Relaxed point defects in MgIn2GeN4 (I-42m)

Each is one defect in a periodic cell, named by the atoms that it adds and removes. Nearby atoms may have rearranged, and its site needn't be the most stable one. Unless it was free, the lattice is the bulk crystal's, which may come from another functional.

One N vacancy (Ge8In16Mg8N31, charge +3), relaxed in r2SCAN:
63
Lattice="-9.6757 0 0 0 -9.6757 0 -4.8378 -4.8378 9.2946" pbc="T T T"
Mg -4.838 -4.836 0.001
Ge -2.42 -2.418 0.001
N -1.31 -8.397 1.019
N -6.131 -8.344 1.036
N -8.349 -6.123 1.029
N -3.529 -6.139 1.026
N -6.141 -3.526 1.027
N -1.306 -3.536 1.036
N -8.405 -1.312 1.019
N -3.537 -1.302 1.035
In -7.071 -9.835 2.129
In -9.831 -7.066 2.132
In -2.457 -9.665 2.311
In -4.811 -7.238 2.326
In -7.238 -4.812 2.325
In -2.443 -4.818 2.311
In -9.668 -2.46 2.312
In -4.818 -2.442 2.31
N -10.804 -10.806 3.579
N -5.974 -10.794 3.626
N -3.725 -8.559 3.615
N -10.79 -5.976 3.627
N -5.906 -5.908 3.577
N -8.555 -3.729 3.616
N -3.708 -3.711 3.613
Ge -4.839 -9.662 4.647
Mg -2.443 -7.259 4.643
Ge -9.662 -4.837 4.649
Mg -7.259 -2.443 4.642
Ge -4.815 -4.813 4.654
Mg -2.457 -2.452 4.661
Mg -7.027 -7.024 4.82
Ge -9.935 -9.934 4.902
N -8.554 -10.804 5.696
N -3.728 -10.787 5.672
N -10.802 -8.553 5.695
N -5.976 -8.555 5.667
N -8.557 -5.977 5.671
N -3.718 -5.955 5.675
N -10.787 -3.725 5.671
N -5.955 -3.718 5.676
In -9.697 -12.16 7.023
In -4.843 -12.1 6.968
In -12.156 -9.7 7.022
In -7.25 -9.654 6.999
In -9.657 -7.249 7.003
In -4.827 -7.241 6.98
In -12.1 -4.843 6.967
In -7.239 -4.829 6.982
N -13.213 -13.216 8.26
N -8.36 -13.225 8.266
N -10.973 -10.981 8.26
N -6.131 -10.974 8.259
N -13.219 -8.365 8.262
N -8.378 -8.38 8.273
N -10.975 -6.131 8.261
N -6.142 -6.147 8.257
Ge -12.103 -12.1 9.271
Ge -7.267 -12.074 9.273
Mg -4.858 -9.638 9.268
Ge -12.081 -7.266 9.273
Mg -9.643 -4.853 9.269
Mg -4.846 -4.843 9.272

One N vacancy (Ge8In16Mg8N31, charge +1), loosely relaxed in r2SCAN:
63
Lattice="-9.6757 0 0 0 -9.6757 0 -4.8378 -4.8378 9.2946" pbc="T T T"
Ge -2.405 -7.251 0.009
Mg -0.012 -4.854 0.005
Mg -4.835 -4.833 0.008
Ge -7.252 -2.4 0.011
Ge -2.424 -2.426 0.001
Mg -4.857 -0.013 0.013
N -6.16 -8.378 1.048
N -1.286 -8.376 1.046
N -8.377 -6.156 1.037
N -3.531 -6.14 1.028
N -6.141 -3.527 1.03
N -1.306 -3.547 1.027
N -3.545 -1.308 1.027
N -8.381 -1.283 1.053
In -2.442 -9.672 2.299
In -4.829 -7.26 2.307
In -2.402 -4.859 2.322
In -7.258 -4.831 2.305
In -9.673 -2.446 2.302
In -4.859 -2.4 2.325
In -7.353 -9.592 2.369
In -9.596 -7.346 2.36
N -10.827 -10.827 3.586
N -6.003 -10.747 3.601
N -3.72 -8.557 3.609
N -10.746 -6.004 3.6
N -5.923 -5.925 3.578
N -8.553 -3.726 3.609
N -3.713 -3.714 3.597
Ge -4.849 -9.662 4.634
Mg -2.424 -7.254 4.626
Ge -9.662 -4.851 4.633
Ge -4.823 -4.819 4.639
Mg -7.258 -2.421 4.627
Ge -9.782 -9.781 4.693
Mg -7.105 -7.104 4.737
Mg -2.442 -2.439 4.651
N -8.567 -10.792 5.667
N -3.731 -10.782 5.669
N -10.787 -8.554 5.663
N -5.97 -8.542 5.669
N -8.546 -5.973 5.673
N -3.718 -5.956 5.668
N -10.782 -3.733 5.664
N -5.959 -3.717 5.67
In -9.683 -12.125 6.989
In -4.84 -12.094 6.964
In -12.114 -9.681 6.984
In -7.257 -9.667 6.975
In -9.668 -7.256 6.983
In -4.825 -7.249 6.984
In -12.094 -4.841 6.962
In -7.252 -4.827 6.986
N -13.209 -13.214 8.247
N -6.142 -10.979 8.246
N -8.379 -13.223 8.28
N -10.972 -10.976 8.256
N -13.207 -8.365 8.273
N -8.378 -8.382 8.259
N -10.978 -6.139 8.25
N -6.14 -6.144 8.262
Ge -12.098 -12.099 9.286
Mg -4.838 -4.834 9.286

One N vacancy (Ge8In16Mg8N31, charge -1), loosely relaxed in r2SCAN:
63
Lattice="-9.6757 0 0 0 -9.6757 0 -4.8378 -4.8378 9.2946" pbc="T T T"
Mg -9.674 -9.658 0.021
Ge -2.411 -7.264 0.026
Ge -7.26 -2.383 0.015
Ge -2.425 -2.412 0.006
Mg -4.864 -9.697 0.051
N -8.369 -6.048 0.917
N -6.175 -8.378 1.044
N -3.54 -6.129 1.029
N -6.134 -3.512 1.024
N -1.302 -3.538 1.02
N -1.281 -8.355 1.072
N -8.384 -1.279 1.066
N -3.533 -1.304 1.054
In -2.398 -9.68 2.343
In -9.498 -7.293 2.31
In -4.841 -7.268 2.299
In -7.264 -4.837 2.281
In -2.402 -4.849 2.322
In -9.684 -2.432 2.328
In -4.877 -2.376 2.339
In -7.485 -9.501 2.441
N -10.824 -10.854 3.643
N -6.041 -10.726 3.593
N -3.729 -8.558 3.612
N -10.746 -5.999 3.571
N -5.929 -5.923 3.577
N -8.549 -3.736 3.605
N -3.724 -3.702 3.598
Ge -4.874 -9.66 4.63
Mg -12.055 -7.288 4.615
Ge -9.674 -4.857 4.624
Ge -4.819 -4.828 4.632
Mg -7.26 -2.436 4.644
Ge -9.575 -9.803 4.65
Mg -7.189 -7.141 4.656
Mg -2.445 -2.435 4.668
N -10.741 -8.609 5.639
N -3.704 -5.97 5.643
N -3.757 -10.777 5.675
N -6.008 -8.533 5.657
N -8.556 -5.969 5.674
N -10.803 -3.756 5.665
N -5.948 -3.73 5.676
N -8.54 -10.928 5.781
In -9.685 -12.181 7.028
In -4.849 -12.091 6.979
In -12.084 -9.676 6.955
In -7.282 -9.693 6.972
In -9.683 -7.281 6.959
In -4.844 -7.241 6.953
In -12.102 -4.854 6.966
In -7.264 -4.828 6.987
N -13.211 -13.217 8.248
N -10.966 -10.98 8.246
N -13.197 -8.329 8.234
N -8.37 -13.268 8.334
N -6.147 -10.979 8.264
N -8.374 -8.369 8.263
N -10.967 -6.138 8.254
N -6.134 -6.133 8.266
Mg -4.852 -9.641 9.247
Ge -12.099 -12.078 9.28
Mg -9.677 -9.668 9.29

One N vacancy (Ge8In16Mg8N31, charge +2, atomic moments summing to 0.6 μB), relaxed in r2SCAN:
63
Lattice="-9.6757 0 0 0 -9.6757 0 -4.8378 -4.8378 9.2946" pbc="T T T"
Mg -4.834 -4.832 0.005
Ge -2.422 -2.421 0.002
Mg -4.838 -0.016 0
N -6.143 -8.359 1.037
N -1.295 -8.387 1.035
N -8.36 -6.138 1.029
N -3.528 -6.138 1.026
N -6.14 -3.524 1.027
N -1.307 -3.543 1.031
N -8.393 -1.294 1.038
N -3.542 -1.305 1.031
In -7.244 -9.68 2.272
In -2.452 -9.667 2.301
In -9.682 -7.234 2.267
In -4.819 -7.247 2.313
In -7.245 -4.82 2.312
In -2.418 -4.842 2.317
In -9.669 -2.456 2.303
In -4.844 -2.415 2.317
N -10.818 -10.82 3.579
N -5.991 -10.764 3.612
N -3.722 -8.557 3.61
N -10.763 -5.992 3.611
N -5.916 -5.919 3.576
N -8.553 -3.727 3.61
N -3.713 -3.714 3.602
Ge -4.843 -9.66 4.64
Mg -2.434 -7.255 4.632
Ge -9.661 -4.843 4.639
Ge -4.821 -4.818 4.645
Mg -7.256 -2.433 4.632
Mg -2.452 -2.448 4.656
Ge -9.865 -9.865 4.806
Mg -7.08 -7.078 4.76
N -8.558 -10.801 5.683
N -3.729 -10.784 5.67
N -10.797 -8.554 5.681
N -5.973 -8.548 5.668
N -8.551 -5.975 5.671
N -3.718 -5.956 5.67
N -10.783 -3.727 5.667
N -5.957 -3.718 5.672
In -9.688 -12.146 7.009
In -4.841 -12.099 6.964
In -12.139 -9.689 7.007
In -7.251 -9.66 6.989
In -9.662 -7.25 6.993
In -4.828 -7.245 6.98
In -12.098 -4.841 6.963
In -7.245 -4.831 6.982
N -13.209 -13.213 8.252
N -8.367 -13.227 8.278
N -10.969 -10.975 8.255
N -6.135 -10.978 8.251
N -13.215 -8.363 8.273
N -8.377 -8.379 8.265
N -10.978 -6.135 8.252
N -6.141 -6.146 8.26
Ge -12.097 -12.096 9.274
Ge -7.25 -12.081 9.292
Mg -4.856 -9.67 9.29
Ge -12.085 -7.246 9.293
Mg -4.842 -4.84 9.277

One Mg vacancy (Ge8In16Mg7N32, charge -2), relaxed in r2SCAN:
63
Lattice="-9.6757 0 0 0 -9.6757 0 -4.8378 -4.8378 9.2946" pbc="T T T"
Ge -2.459 -7.22 0.021
Ge -7.222 -2.458 0.02
N -6.122 -8.351 1.03
N -8.352 -6.12 1.027
N -3.588 -6.091 1.044
N -6.093 -3.586 1.046
N -1.326 -3.557 1.03
N -3.56 -1.325 1.028
N -1.421 -8.258 1.105
N -8.258 -1.422 1.106
In -7.285 -9.673 2.263
In -2.393 -9.682 2.262
In -9.673 -7.285 2.261
In -4.829 -7.259 2.339
In -7.258 -4.83 2.339
In -2.421 -4.849 2.338
In -9.682 -2.394 2.264
In -4.849 -2.421 2.338
N -10.802 -10.805 3.603
N -5.963 -10.781 3.608
N -8.549 -8.551 3.601
N -3.712 -8.578 3.609
N -10.777 -5.966 3.608
N -5.955 -5.958 3.631
N -8.574 -3.714 3.609
N -3.722 -3.724 3.632
Ge -9.677 -9.676 4.619
Ge -4.839 -9.677 4.645
Mg -2.415 -7.263 4.627
Ge -9.677 -4.839 4.645
Mg -7.264 -2.414 4.627
Mg -7.253 -7.252 4.661
Ge -4.841 -4.839 4.67
Mg -2.427 -2.425 4.66
N -8.561 -10.792 5.658
N -3.738 -10.802 5.683
N -10.793 -8.56 5.657
N -5.941 -8.552 5.681
N -3.714 -5.965 5.687
N -8.552 -5.94 5.683
N -10.802 -3.736 5.68
N -5.966 -3.713 5.687
In -9.685 -12.096 6.951
In -4.843 -12.125 7.028
In -12.095 -9.686 6.951
In -7.257 -9.669 6.951
In -9.668 -7.259 6.951
In -4.835 -7.231 7.025
In -12.122 -4.844 7.025
In -7.228 -4.836 7.028
N -13.099 -13.104 8.189
N -10.928 -10.931 8.243
N -8.422 -8.425 8.244
N -6.251 -6.256 8.189
N -8.395 -13.194 8.261
N -6.162 -10.96 8.261
N -13.191 -8.399 8.26
N -10.956 -6.165 8.26
Ge -12.059 -12.058 9.266
Mg -9.678 -9.676 9.291
Mg -4.841 -9.676 9.292
Ge -7.295 -7.294 9.269
Mg -9.679 -4.838 9.291

One Mg vacancy (Ge8In16Mg7N32, charge -1, atomic moments summing to 0.7 μB), loosely relaxed in r2SCAN:
63
Lattice="-9.6757 0 0 0 -9.6757 0 -4.8378 -4.8378 9.2946" pbc="T T T"
Ge -7.214 -2.466 0.003
N -6.122 -8.354 1.028
N -8.355 -6.122 1.027
N -3.577 -6.102 1.046
N -6.098 -3.581 1.049
N -1.322 -3.557 1.031
N -3.558 -1.321 1.031
N -1.45 -8.231 1.131
N -8.247 -1.434 1.116
In -7.274 -9.666 2.274
In -2.408 -9.697 2.285
In -9.657 -7.271 2.28
In -4.835 -7.26 2.34
In -7.259 -4.831 2.342
In -2.42 -4.844 2.341
In -9.687 -2.405 2.278
In -4.849 -2.42 2.343
N -10.8 -10.805 3.603
N -5.964 -10.78 3.611
N -8.549 -8.554 3.601
N -3.712 -8.572 3.609
N -10.781 -5.967 3.606
N -5.955 -5.957 3.627
N -8.573 -3.715 3.612
N -3.722 -3.725 3.628
Ge -9.677 -9.676 4.622
Ge -4.838 -9.675 4.647
Mg -2.415 -7.262 4.635
Ge -9.678 -4.841 4.646
Mg -7.265 -2.413 4.63
Mg -7.252 -7.252 4.657
Ge -4.841 -4.839 4.666
Mg -2.428 -2.427 4.657
N -8.562 -10.792 5.661
N -3.733 -10.8 5.68
N -10.792 -8.561 5.659
N -5.939 -8.545 5.682
N -3.715 -5.962 5.687
N -8.553 -5.946 5.681
N -10.808 -3.741 5.681
N -5.964 -3.714 5.683
In -9.687 -12.099 6.943
In -12.092 -9.686 6.949
In -7.255 -9.667 6.945
In -9.667 -7.261 6.95
In -4.847 -12.117 7.008
In -4.824 -7.235 7.017
In -12.118 -4.854 7.018
In -7.237 -4.832 7.007
N -13.1 -13.1 8.185
N -10.933 -10.942 8.244
N -8.41 -8.418 8.246
N -6.257 -6.257 8.187
N -8.394 -13.198 8.253
N -6.157 -10.96 8.255
N -13.19 -8.398 8.258
N -10.956 -6.164 8.259
Ge -12.056 -12.056 9.279
Ge -7.309 -12.047 9.281
Mg -9.679 -9.675 9.287
Mg -4.839 -9.675 9.29
Ge -7.299 -7.299 9.288
Mg -9.679 -4.839 9.29

One Ge vacancy (Ge7In16Mg8N32, charge -4), loosely relaxed in r2SCAN:
63
Lattice="-9.6757 0 0 0 -9.6757 0 -4.8378 -4.8378 9.2946" pbc="T T T"
Mg -9.679 -9.675 0.044
Ge -2.424 -7.256 0.023
Ge -7.258 -2.423 0.023
N -6.13 -8.384 0.97
N -8.386 -6.133 0.974
N -3.556 -6.122 1.038
N -6.125 -3.554 1.042
N -1.295 -3.547 0.97
N -3.544 -1.293 0.974
N -1.312 -8.366 1.065
N -8.369 -1.309 1.06
In -4.88 -7.274 2.293
In -7.273 -4.883 2.294
In -2.404 -4.798 2.293
In -4.795 -2.405 2.293
In -2.374 -9.718 2.39
In -7.295 -9.638 2.381
In -9.636 -7.303 2.39
In -9.716 -2.383 2.381
N -11.01 -11.023 3.544
N -8.332 -8.343 3.543
N -5.917 -10.808 3.58
N -3.757 -8.547 3.582
N -10.806 -5.92 3.582
N -5.934 -5.938 3.601
N -8.545 -3.76 3.58
N -3.74 -3.743 3.602
Ge -4.84 -9.676 4.644
Mg -2.467 -7.21 4.615
Ge -9.677 -4.837 4.644
Ge -4.84 -4.838 4.644
Mg -7.217 -2.46 4.612
Mg -7.214 -7.211 4.672
Mg -2.467 -2.464 4.674
N -8.342 -11.012 5.749
N -3.763 -10.806 5.708
N -5.919 -8.545 5.706
N -11.017 -8.336 5.745
N -8.547 -5.916 5.707
N -3.744 -5.933 5.689
N -10.808 -3.76 5.707
N -5.938 -3.739 5.683
In -9.64 -12.055 6.905
In -7.298 -9.715 6.905
In -12.054 -9.637 6.902
In -9.718 -7.298 6.902
In -4.883 -12.082 6.996
In -4.795 -7.273 6.995
In -12.081 -4.882 6.997
In -7.272 -4.794 6.993
N -13.231 -13.232 8.25
N -10.986 -10.985 8.227
N -8.368 -8.367 8.226
N -6.122 -6.122 8.247
N -8.385 -13.224 8.314
N -6.131 -10.97 8.316
N -13.221 -8.388 8.317
N -10.968 -6.133 8.319
Mg -9.679 -9.674 9.243
Ge -12.099 -12.096 9.266
Mg -4.839 -9.678 9.292
Ge -7.257 -7.254 9.265
Mg -9.676 -4.84 9.292

One Ge vacancy (Ge7In16Mg8N32, charge -3, atomic moments summing to 0.7 μB), loosely relaxed in r2SCAN:
63
Lattice="-9.6757 0 0 0 -9.6757 0 -4.8378 -4.8378 9.2946" pbc="T T T"
Mg -9.676 -9.676 0.04
Ge -2.425 -7.253 0.014
Ge -7.254 -2.424 0.014
N -6.143 -8.399 0.989
N -8.379 -6.124 0.971
N -3.553 -6.125 1.042
N -6.124 -3.554 1.032
N -1.28 -3.535 0.988
N -3.555 -1.299 0.97
N -1.31 -8.367 1.051
N -8.366 -1.311 1.054
In -2.398 -9.704 2.35
In -4.883 -7.275 2.291
In -7.266 -4.879 2.296
In -2.403 -4.796 2.29
In -4.799 -2.412 2.296
In -7.307 -9.651 2.393
In -9.648 -7.283 2.354
In -9.701 -2.374 2.389
N -11.04 -11.008 3.523
N -8.354 -8.323 3.533
N -5.92 -10.808 3.584
N -3.751 -8.549 3.582
N -10.803 -5.926 3.582
N -5.934 -5.943 3.604
N -8.544 -3.756 3.585
N -3.735 -3.744 3.602
Ge -4.841 -9.674 4.641
Mg -2.476 -7.201 4.582
Ge -9.678 -4.836 4.641
Ge -4.834 -4.843 4.643
Mg -7.214 -2.462 4.621
Mg -7.216 -7.211 4.669
Mg -2.469 -2.464 4.67
N -3.761 -10.809 5.702
N -5.924 -8.545 5.697
N -8.544 -5.916 5.702
N -3.732 -5.945 5.685
N -10.808 -3.752 5.697
N -5.932 -3.745 5.685
N -8.333 -11.021 5.759
N -11.063 -8.292 5.825
In -9.633 -12.069 6.91
In -12.083 -9.695 6.942
In -7.284 -9.72 6.909
In -9.658 -7.271 6.941
In -4.887 -12.086 6.998
In -4.81 -7.266 6.987
In -12.087 -4.867 6.987
In -7.268 -4.79 6.997
N -10.974 -10.997 8.237
N -8.355 -8.379 8.236
N -13.228 -13.231 8.251
N -8.388 -13.23 8.319
N -6.123 -10.966 8.32
N -13.211 -8.384 8.287
N -10.97 -6.143 8.287
N -6.122 -6.124 8.252
Ge -12.099 -12.104 9.277
Mg -14.51 -9.67 9.29
Mg -9.67 -9.681 9.251
Ge -7.25 -7.254 9.276
Mg -9.684 -4.843 9.289

One In vacancy (Ge8In15Mg8N32, charge -3), loosely relaxed in r2SCAN:
63
Lattice="-9.6757 0 0 0 -9.6757 0 -4.8378 -4.8378 9.2946" pbc="T T T"
Mg -4.841 -9.679 0.009
Mg -9.659 -9.604 0.039
Ge -2.405 -7.285 0.017
Ge -7.268 -7.226 0.011
Mg -0.018 -4.902 0.036
Mg -4.835 -4.83 0.01
Ge -7.263 -2.413 0.011
Ge -2.413 -2.421 0.011
N -8.358 -6.117 0.937
N -6.134 -8.382 1.026
N -1.312 -8.387 0.951
N -3.54 -6.126 1.026
N -6.149 -3.532 1.044
N -1.303 -3.546 1.04
N -8.371 -1.287 1.037
N -3.528 -1.303 1.041
In -2.333 -9.597 2.284
In -4.837 -7.254 2.315
In -7.345 -4.914 2.284
In -9.675 -2.416 2.329
In -4.836 -2.419 2.321
In -7.335 -9.585 2.358
In -2.337 -4.928 2.36
N -10.804 -10.797 3.616
N -5.952 -10.782 3.597
N -3.707 -8.561 3.604
N -5.967 -5.951 3.604
N -8.545 -3.714 3.617
N -3.719 -3.73 3.599
N -8.541 -8.565 3.696
N -10.804 -5.951 3.699
Ge -9.648 -9.657 4.625
Ge -4.836 -9.667 4.631
Mg -12.029 -7.272 4.607
Mg -7.328 -7.233 4.604
Ge -9.706 -4.85 4.627
Ge -4.842 -4.84 4.631
Mg -7.251 -2.417 4.629
Mg -2.427 -2.413 4.631
N -8.553 -10.824 5.682
N -3.727 -10.787 5.685
N -10.799 -8.589 5.712
N -5.952 -8.538 5.665
N -3.728 -5.969 5.667
N -8.553 -5.918 5.713
N -10.8 -3.682 5.683
N -5.949 -3.718 5.684
In -7.266 -9.671 6.934
In -9.674 -7.256 6.946
In -12.083 -4.841 6.933
In -9.672 -12.094 6.966
In -4.837 -12.092 6.991
In -12.097 -9.685 7.003
In -4.838 -7.255 6.968
In -7.25 -4.825 7.004
N -13.178 -13.219 8.224
N -10.936 -10.971 8.25
N -6.171 -10.971 8.226
N -8.409 -13.219 8.252
N -13.227 -8.367 8.269
N -8.37 -8.37 8.252
N -10.977 -6.144 8.251
N -6.12 -6.146 8.271

One In vacancy (Ge8In15Mg8N32, charge -2, atomic moments summing to 0.7 μB), loosely relaxed in r2SCAN:
63
Lattice="-9.6757 0 0 0 -9.6757 0 -4.8378 -4.8378 9.2946" pbc="T T T"
Mg -9.632 -9.645 0.012
Mg -0.056 -4.866 0.013
Mg -4.828 -4.826 0.018
Ge -7.264 -2.42 0.013
Ge -2.416 -2.415 0.013
Mg -4.848 -0.007 0.015
N -1.325 -8.415 0.887
N -8.331 -6.081 0.881
N -6.14 -8.387 1.043
N -3.534 -6.123 1.035
N -1.313 -3.536 1.048
N -8.366 -1.298 1.044
N -3.524 -1.287 1.049
N -6.158 -3.55 1.053
In -2.333 -9.604 2.307
In -4.832 -7.255 2.323
In -7.333 -4.893 2.328
In -9.678 -2.415 2.335
In -4.836 -2.418 2.33
In -7.335 -9.606 2.375
In -2.338 -4.913 2.376
N -10.799 -10.793 3.621
N -5.949 -10.785 3.605
N -3.699 -8.557 3.604
N -5.968 -5.959 3.606
N -8.553 -3.712 3.626
N -3.723 -3.729 3.604
N -8.543 -8.557 3.684
N -10.785 -5.96 3.675
Mg -7.256 -12.087 4.639
Ge -4.832 -9.666 4.632
Ge -9.647 -9.648 4.626
Mg -12.024 -7.265 4.606
Mg -7.325 -7.238 4.614
Ge -9.708 -4.855 4.63
Ge -4.842 -4.842 4.635
Mg -2.422 -2.417 4.633
N -8.564 -10.816 5.696
N -3.721 -10.787 5.682
N -10.798 -8.583 5.71
N -5.946 -8.538 5.666
N -3.73 -5.976 5.666
N -8.554 -5.918 5.712
N -10.791 -3.684 5.694
N -5.956 -3.722 5.681
In -7.273 -9.655 6.928
In -9.674 -7.252 6.946
In -12.076 -4.857 6.923
In -9.677 -12.091 6.975
In -4.838 -12.094 6.97
In -12.096 -9.678 6.987
In -4.837 -7.257 6.97
In -7.254 -4.829 6.995
N -13.186 -13.231 8.212
N -6.166 -10.963 8.213
N -8.402 -13.219 8.269
N -10.959 -10.965 8.274
N -13.226 -8.382 8.278
N -8.374 -8.364 8.259
N -10.978 -6.15 8.26
N -6.124 -6.142 8.272
Ge -12.086 -12.123 9.276
Ge -7.26 -12.079 9.282

One interstitial N atom (Ge8In16Mg8N33, charge +1, atomic moments summing to 1.4 μB), loosely relaxed in r2SCAN:
65
Lattice="-9.6757 0 0 0 -9.6757 0 -4.8378 -4.8378 9.2946" pbc="T T T"
Mg -4.891 -9.689 0.031
Mg -0.043 -9.672 0.016
Ge -7.279 -7.24 0.013
Mg -4.874 -4.841 0.016
Ge -7.262 -2.386 0.01
Ge -2.44 -2.404 0.014
Mg -9.562 -4.684 0.096
Ge -2.649 -7.444 0.267
N -6.18 -8.374 1.046
N -6.158 -3.521 1.035
N -8.397 -1.281 1.032
N -3.575 -1.305 1.043
N -1.365 -8.458 1.138
N -3.661 -6.161 1.141
N -8.382 -6.12 1.051
N -1.321 -3.506 1.056
In -7.293 -9.67 2.342
In -9.706 -7.24 2.322
In -7.267 -4.805 2.336
In -2.44 -4.829 2.327
In -9.672 -2.398 2.336
In -4.869 -2.42 2.343
In -2.469 -9.758 2.411
In -4.951 -7.274 2.413
N -10.782 -10.809 3.638
N -5.978 -10.782 3.628
N -8.58 -8.531 3.626
N -3.734 -8.541 3.618
N -10.809 -5.937 3.617
N -5.999 -5.909 3.64
N -8.568 -3.701 3.627
N -3.729 -3.705 3.631
Ge -4.851 -9.651 4.63
Ge -9.71 -9.645 4.642
Mg -7.304 -7.181 4.619
Mg -2.436 -7.233 4.64
Ge -4.847 -4.831 4.647
Mg -12.058 -2.425 4.62
Mg -7.279 -12.074 4.654
Ge -9.692 -4.817 4.653
N -3.655 -10.752 5.594
N -5.953 -8.455 5.589
N -8.583 -10.777 5.678
N -10.809 -8.527 5.682
N -8.579 -5.925 5.702
N -3.729 -5.932 5.687
N -10.801 -3.704 5.7
N -5.981 -3.704 5.68
In -4.652 -12.172 6.774
In -7.366 -9.457 6.773
In -9.7 -12.064 6.984
In -12.105 -9.65 6.967
In -9.705 -7.227 6.984
In -4.848 -7.233 6.966
In -12.096 -4.836 6.983
In -7.263 -4.826 6.986
N -5.83 -10.638 7.778
N -13.248 -13.203 8.276
N -8.416 -13.218 8.285
N -11.004 -10.964 8.267
N -8.394 -8.381 8.277
N -13.199 -8.328 8.251
N -10.983 -6.116 8.275
N -6.16 -6.134 8.267
N -6.214 -11.001 8.939

One interstitial N atom (Ge8In16Mg8N33, charge +3), loosely relaxed in r2SCAN:
65
Lattice="-9.6757 0 0 0 -9.6757 0 -4.8378 -4.8378 9.2946" pbc="T T T"
N -1.356 -8.394 1.002
N -6.112 -8.341 0.993
N -8.378 -6.098 1
N -3.562 -6.129 1.034
N -6.157 -3.54 1.037
N -1.323 -3.534 1.033
N -8.418 -1.321 1.021
N -3.56 -1.301 1.031
In -6.951 -9.919 2.012
In -9.944 -6.961 2.03
In -2.478 -9.671 2.322
In -4.836 -7.241 2.334
In -7.266 -4.825 2.334
In -2.475 -4.803 2.314
In -9.692 -2.459 2.33
In -4.819 -2.464 2.313
N -10.885 -10.861 3.614
N -5.979 -10.813 3.631
N -8.976 -8.56 3.586
N -3.75 -8.561 3.624
N -7.854 -8.354 3.61
N -10.83 -5.968 3.636
N -5.908 -5.891 3.589
N -8.581 -3.734 3.624
N -3.719 -3.703 3.625
Mg -7.293 -2.442 4.648
Ge -4.852 -9.672 4.66
Mg -2.475 -7.26 4.658
Ge -9.688 -4.839 4.665
Ge -4.828 -4.797 4.664
Mg -2.496 -2.478 4.69
Ge -10.018 -9.966 4.922
Mg -6.951 -6.943 4.914
N -8.615 -10.817 5.706
N -3.76 -10.803 5.693
N -10.871 -8.573 5.727
N -5.971 -8.562 5.711
N -8.57 -5.965 5.694
N -3.744 -5.953 5.686
N -10.826 -3.743 5.687
N -5.98 -3.711 5.681
In -9.741 -12.168 7.024
In -4.877 -12.106 6.992
In -12.194 -9.716 7.042
In -7.287 -9.67 6.996
In -9.686 -7.252 7
In -4.826 -7.23 7.01
In -12.125 -4.855 6.991
In -7.263 -4.806 6.997
N -13.244 -13.226 8.273
N -8.397 -13.218 8.256
N -11 -10.98 8.269
N -6.167 -10.972 8.275
N -13.239 -8.366 8.266
N -8.403 -8.382 8.273
N -10.992 -6.141 8.285
N -6.164 -6.141 8.259
Mg -4.877 -9.616 9.249
Mg -9.63 -4.85 9.239
Ge -12.133 -12.099 9.27
Ge -7.324 -12.076 9.269
Mg -9.704 -9.677 9.291
Ge -12.104 -7.291 9.28
Ge -7.28 -7.256 9.293
Mg -4.872 -4.842 9.286

One interstitial N atom (Ge8In16Mg8N33, charge -1), loosely relaxed in r2SCAN:
65
Lattice="-9.6757 0 0 0 -9.6757 0 -4.8378 -4.8378 9.2946" pbc="T T T"
Ge -2.442 -7.226 0.004
Mg -4.828 -4.828 0.006
Ge -7.228 -2.44 0.005
Ge -2.408 -2.409 0.018
Mg -9.653 -9.652 0.091
N -6.052 -8.358 0.919
N -8.359 -6.055 0.917
N -1.325 -8.321 1.015
N -1.281 -3.514 1.049
N -8.318 -1.321 1.018
N -3.518 -1.284 1.042
N -3.542 -6.111 1.051
N -6.113 -3.543 1.052
In -7.153 -9.654 2.261
In -4.848 -7.263 2.322
In -9.654 -7.159 2.259
In -7.264 -4.852 2.321
In -2.404 -4.816 2.335
In -4.815 -2.405 2.333
In -2.354 -9.666 2.356
In -9.665 -2.346 2.363
N -9.192 -9.176 3.2
N -8.112 -8.12 3.37
N -5.95 -10.794 3.632
N -3.718 -8.562 3.621
N -10.79 -5.956 3.632
N -5.917 -5.921 3.605
N -8.56 -3.723 3.621
N -3.732 -3.734 3.614
N -11.02 -11.016 3.694
Mg -7.268 -12.087 4.643
Mg -12.088 -7.266 4.645
Ge -9.894 -9.884 4.703
Ge -4.838 -9.67 4.667
Mg -7.145 -7.144 4.729
Ge -9.672 -4.839 4.667
Ge -4.829 -4.828 4.654
Mg -2.531 -2.527 4.75
N -8.594 -10.829 5.707
N -3.762 -10.803 5.73
N -10.834 -8.593 5.718
N -5.923 -8.543 5.729
N -3.713 -5.951 5.691
N -8.547 -5.927 5.729
N -10.805 -3.761 5.726
N -5.953 -3.713 5.689
In -7.284 -9.664 6.943
In -9.663 -7.284 6.95
In -9.687 -12.131 7.001
In -4.871 -12.096 7.025
In -12.135 -9.689 7.011
In -4.819 -7.231 7.008
In -12.095 -4.87 7.025
In -7.231 -4.821 7.007
N -10.953 -10.958 8.247
N -13.21 -13.212 8.28
N -8.355 -13.204 8.262
N -6.171 -10.942 8.261
N -13.208 -8.362 8.268
N -8.361 -8.366 8.268
N -10.939 -6.169 8.262
N -6.114 -6.117 8.3
Ge -12.071 -12.072 9.278
Mg -4.857 -9.627 9.265
Mg -9.626 -4.852 9.261
